Relaxed structures: In0.125Ga0.875As/Al0.6875Ga0.3125As on In0.125Ga0.875As(001)

Each layer is strained to the substrate's lattice, and an alloy is one quasirandom cell.

Bulk Al0.6875Ga0.3125As, strained in its (001) plane (11 Al, 16 As and 5 Ga atoms), relaxed in r2SCAN+rVV10:
32
Lattice="8.0681 0 0 0 8.0681 0 0 0 11.2385" pbc="T T T"
Ga 4.035 0 0.7
Al 8.066 0.001 0.698
Al 4.036 4.033 0.705
Al 8.067 4.033 0.701
As 2.016 0 2.108
As 6.052 -0.001 2.109
As 2.017 4.034 2.105
As 6.052 4.035 2.107
Al 2.018 2.019 3.512
Al 6.05 2.019 3.512
Al 2.018 6.049 3.512
Al 6.05 6.049 3.512
As 0 2.016 4.918
As 4.034 2.015 4.918
As 4.035 6.053 4.916
As 8.067 6.053 4.916
Al 0.002 4.036 6.32
Ga 4.034 4.035 6.324
Al 0.001 8.067 6.324
Al 4.033 8.066 6.326
As 2.017 0.002 7.725
As 6.051 0 7.723
As 2.016 4.032 7.728
As 6.052 4.034 7.726
Al 2.018 2.014 9.131
Ga 6.049 2.015 9.133
Ga 2.018 6.053 9.13
Ga 6.05 6.053 9.131
As 0.002 2.018 10.536
As 4.032 2.019 10.536
As 4.034 6.049 10.538
As 0 6.05 10.538

A superlattice of the two layers (18 Al, 48 As, 26 Ga and 4 In atoms), relaxed in r2SCAN:
96
Lattice="8.0681 0 0 0 8.0681 0 0 0 33.9795" pbc="T T T"
Ga 0.023 4.057 0.706
Ga 4.013 4.054 0.718
Ga 4.008 8.048 0.719
In 0.024 8.052 0.706
As 6.056 4.13 2.072
As 2.105 0.002 2.249
As 2.016 4.037 2.168
As 5.959 7.971 2.152
Ga 2.035 2.035 3.618
In 6.041 2.037 3.597
Ga 2.032 6.037 3.614
Ga 6.036 6.033 3.602
As 4.036 6.036 5.033
As 8.066 6.05 5.01
As 0.089 2.017 5.089
As 3.95 2.026 5.112
Ga 0.016 4.049 6.452
Ga 4.022 4.048 6.455
Ga 0.015 8.052 6.455
Ga 4.021 8.05 6.459
As 6.04 4.034 7.832
As 6.052 0 7.855
As 2.031 4.047 7.854
As 2.017 8.055 7.877
Ga 2.032 2.032 9.256
Ga 6.037 2.032 9.254
Ga 2.031 6.037 9.254
Ga 6.035 6.037 9.251
As 0.001 2.106 10.621
As 0.01 5.967 10.599
As 4.034 2.015 10.697
As 4.02 6.053 10.676
Ga 4.022 4.048 12.094
Ga 0.02 4.051 12.093
In 0.021 8.058 12.112
Ga 4.017 8.054 12.105
As 2.024 4.034 13.543
As 6.054 4.124 13.461
As 2.115 0.005 13.636
As 5.955 7.979 13.556
Ga 2.044 2.039 15.002
In 6.038 2.042 15.005
Ga 2.038 6.034 14.991
Ga 6.031 6.03 14.99
As 0.001 6.047 16.385
As 4.033 6.021 16.428
As 0.102 2.02 16.48
As 3.944 2.039 16.522
Al 0.021 4.054 17.832
Al 0.02 8.047 17.823
Ga 4.015 8.044 17.838
Al 4.015 4.052 17.886
As 6.064 4.036 19.232
As 6.057 8.064 19.219
As 2.005 4.057 19.276
As 2.011 8.044 19.261
Al 2.014 2.015 20.64
Al 6.054 2.015 20.629
Al 6.054 6.052 20.635
Al 2.014 6.052 20.681
As 4.037 2.013 22.034
As 8.065 2.013 22.041
As 4.046 6.054 22.049
As 8.055 6.054 22.056
Al 4.036 0.001 23.449
Al 8.065 0.001 23.447
Ga 4.037 4.032 23.448
Al 8.066 4.032 23.443
As 2.014 0.002 24.838
As 6.052 0.002 24.841
As 2.014 4.03 24.846
As 6.053 4.032 24.849
Al 2.013 2.01 26.245
Ga 6.051 2.012 26.247
Ga 2.014 6.055 26.245
Ga 6.051 6.056 26.246
As 4.032 2.008 27.635
As 4.034 6.057 27.643
As 8.067 2.015 27.652
As 8.065 6.053 27.66
Al 4.038 4.027 29.016
Ga 4.036 0.003 29.053
Al 8.061 0.005 29.058
Al 8.061 4.029 29.051
As 2.038 4.022 30.414
As 6.027 4.032 30.435
As 2.015 0.011 30.459
As 6.048 0.003 30.477
Al 2.035 6.032 31.81
Al 2.037 2.037 31.855
Al 6.027 2.037 31.864
Al 6.026 6.033 31.853
As 0.002 2.114 33.207
As 0.018 5.959 33.164
As 4.028 2.018 33.303
As 4.006 6.05 33.261
